Relaxed crystal structures

TbZnPO (P4/nmm), relaxed in r2SCAN:
{"group": "P4/nmm", "origin": 2, "cell": {"a": 3.889, "c": 8.677}, "sites": [["Tb", "2c", 0.25, 0.25, 0.3711], ["Zn", "2a", 0.75, 0.25, 0], ["P", "2c", 0.25, 0.25, 0.827], ["O", "2b", 0.75, 0.25, 0.5]]}
